Relaxed structures from a DFT study of gaseous Ni(MeCp)H; name: hydrido(methylcyclopentadienyl)nickel

They can include metastable forms and fragments. An ion may have rearranged or come apart. Learned potentials proposed many of the starting structures.

The neutral form of Ni(MeCp)H (6 C, 8 H and 1 Ni atoms, triplet), relaxed in ωB97X-D3(BJ):
15
pbc="F F F"
Ni 0.138 -0.062 -1.643
C -0.926 -0.813 0.093
C 0.234 -0.125 0.552
C 1.365 -0.714 1.343
C 0.129 1.225 0.105
C -1.103 1.374 -0.603
C -1.756 0.113 -0.61
H -1.137 -1.871 0.25
H 2.311 -0.201 1.122
H 1.172 -0.621 2.425
H 1.493 -1.782 1.112
H 0.871 2.006 0.273
H -1.469 2.289 -1.068
H -2.712 -0.112 -1.083
H 1.389 -0.705 -2.269

The cation of Ni(MeCp)H (6 C, 8 H and 1 Ni atoms, charge +1, doublet), relaxed in ωB97X-D3(BJ):
15
pbc="F F F"
Ni 0.141 -0.006 -1.607
C -0.86 -0.847 -0.051
C 0.335 -0.104 0.405
C 1.453 -0.652 1.226
C 0.097 1.275 0.081
C -1.164 1.378 -0.558
C -1.769 0.082 -0.602
H -1.01 -1.921 0.069
H 2.383 -0.09 1.064
H 1.175 -0.546 2.288
H 1.626 -1.716 1.02
H 0.798 2.091 0.264
H -1.607 2.296 -0.949
H -2.733 -0.159 -1.054
H 1.133 -1.081 -1.595

The anion of Ni(MeCp)H (6 C, 8 H and 1 Ni atoms, charge -1, doublet), relaxed in ωB97X-D3(BJ):
15
pbc="F F F"
Ni 0.007 -0.335 -1.867
C -0.856 -0.826 0.154
C 0.259 -0.079 0.642
C 1.372 -0.618 1.502
C 0.136 1.241 0.157
C -1.042 1.324 -0.644
C -1.684 0.05 -0.618
H -1.069 -1.872 0.39
H 2.244 0.055 1.483
H 1.065 -0.735 2.558
H 1.711 -1.606 1.146
H 0.864 2.042 0.31
H -1.414 2.219 -1.148
H -2.65 -0.197 -1.063
H 1.056 -0.665 -3.002
